Relaxed surfaces of Ag2S2O7 (P-1)

Miller indices refer to the conventional cell with roughly a = 6.7 Å, b = 6.8 Å, c = 6.9 Å, alpha = 87.0°, beta = 63.5°, gamma = 85.1°. A slab's termination, or an adsorbate's site, needn't be the most stable one. Unless it was free, the lattice is the bulk crystal's, which may come from another functional.

A (102) slab with CO added as an adsorbate (12 Ag, 1 C, 43 O and 12 S atoms), relaxed in r2SCAN with the first 45 atoms held:
68
Lattice="6.8153 0 0 -0.8079 12.1288 0 0 0 24.8337" pbc="T T F"
O 2.584 5.358 5.944
O 1.754 3.168 6.498
O 1.187 0.84 6.578
O 4.277 11.057 6.955
S 2.463 4.535 7.099
Ag 1.863 11.112 7.103
O -0.335 10.022 7.192
S 1.098 1.996 7.436
O 2.885 8.432 7.382
O 5.047 7.308 7.507
Ag 0.656 7.662 7.566
O 6.559 2.463 7.719
O 3.705 4.071 7.715
S 5.326 10.624 7.854
Ag 5.935 4.988 8.009
O 1.515 5.041 8.119
S 4 8.028 8.226
Ag 4.41 1.595 8.479
O 1.945 1.925 8.629
O 4.687 9.401 8.775
O 5.66 11.568 8.902
O 2.515 11.525 9.399
O 3.607 7.423 9.485
O 0.488 7.346 9.961
O 1.371 9.558 10.046
O 5.103 5.067 10.313
Ag 2.577 5.291 10.409
S 2.189 10.836 10.628
O 5.441 1.574 10.834
Ag 1.138 1.727 10.922
O 0.466 4.158 10.892
O 3.374 2.816 10.964
S 0.651 8.378 10.96
S 6.047 4.756 11.374
O -0.583 8.977 11.441
O 3.325 10.319 11.37
Ag 5.56 11.407 11.411
O 1.257 11.56 11.499
S 4.509 2.299 11.705
Ag 4.121 7.844 11.925
O 1.595 8.068 12.021
O 5.327 3.576 12.288
O 6.21 5.788 12.372
O 3.091 5.711 12.849
O 4.184 1.61 12.934
O 1.084 1.551 13.467
O 2.13 3.684 13.55
O 4.696 11.354 13.692
Ag 2.138 11.729 13.889
S 2.868 5.028 14.106
O 4.812 8.364 14.129
Ag 0.638 8.23 14.376
S 1.382 2.546 14.485
O 2.671 9.4 14.665
O 0.003 10.679 14.692
O 4.096 4.569 14.765
Ag 6.149 5.723 14.761
S 5.489 11.244 14.911
O 0.211 3.221 15.031
O 1.938 5.677 14.998
Ag 4.806 2.11 15.245
S 3.923 8.842 15.194
O 2.363 2.123 15.465
O 6.266 0.28 15.763
O 4.707 10.136 15.842
C -0.034 7.185 16.217
O 3.781 7.966 16.31
O 0.121 7.355 17.325

A (102) slab (12 Ag, 42 O and 12 S atoms), relaxed in r2SCAN with the first 45 atoms held:
66
Lattice="6.8153 0 0 -0.8079 12.1288 0 0 0 24.8337" pbc="T T F"
O 2.584 5.358 5.944
O 1.754 3.168 6.498
O 1.187 0.84 6.578
O 4.277 11.057 6.955
S 2.463 4.535 7.099
Ag 1.863 11.112 7.103
O -0.335 10.022 7.192
S 1.098 1.996 7.436
O 2.885 8.432 7.382
O 5.047 7.308 7.507
Ag 0.656 7.662 7.566
O 6.559 2.463 7.719
O 3.705 4.071 7.715
S 5.326 10.624 7.854
Ag 5.935 4.988 8.009
O 1.515 5.041 8.119
S 4 8.028 8.226
Ag 4.41 1.595 8.479
O 1.945 1.925 8.629
O 4.687 9.401 8.775
O 5.66 11.568 8.902
O 2.515 11.525 9.399
O 3.607 7.423 9.485
O 0.488 7.346 9.961
O 1.371 9.558 10.046
O 5.103 5.067 10.313
Ag 2.577 5.291 10.409
S 2.189 10.836 10.628
O 5.441 1.574 10.834
Ag 1.138 1.727 10.922
O 0.466 4.158 10.892
O 3.374 2.816 10.964
S 0.651 8.378 10.96
S 6.047 4.756 11.374
O -0.583 8.977 11.441
O 3.325 10.319 11.37
Ag 5.56 11.407 11.411
O 1.257 11.56 11.499
S 4.509 2.299 11.705
Ag 4.121 7.844 11.925
O 1.595 8.068 12.021
O 5.327 3.576 12.288
O 6.21 5.788 12.372
O 3.091 5.711 12.849
O 4.184 1.61 12.934
O 1.038 1.567 13.435
O 2.013 3.735 13.561
O 4.758 11.215 13.706
Ag 2.292 11.541 13.855
S 2.696 5.109 14.108
O 5.187 8.105 14.206
Ag 0.764 8.152 14.325
S 1.374 2.511 14.483
O 2.995 9.067 14.616
O 0.142 10.677 14.62
Ag 6.037 5.472 14.767
O 1.647 5.829 14.824
S 5.602 11.143 14.9
O 3.81 4.709 14.956
O 0.222 3.114 15.148
Ag 4.838 2.027 15.229
S 4.239 8.604 15.229
O 2.424 2.076 15.381
O 6.319 0.169 15.76
O 4.944 9.969 15.836
O 4.12 7.773 16.378
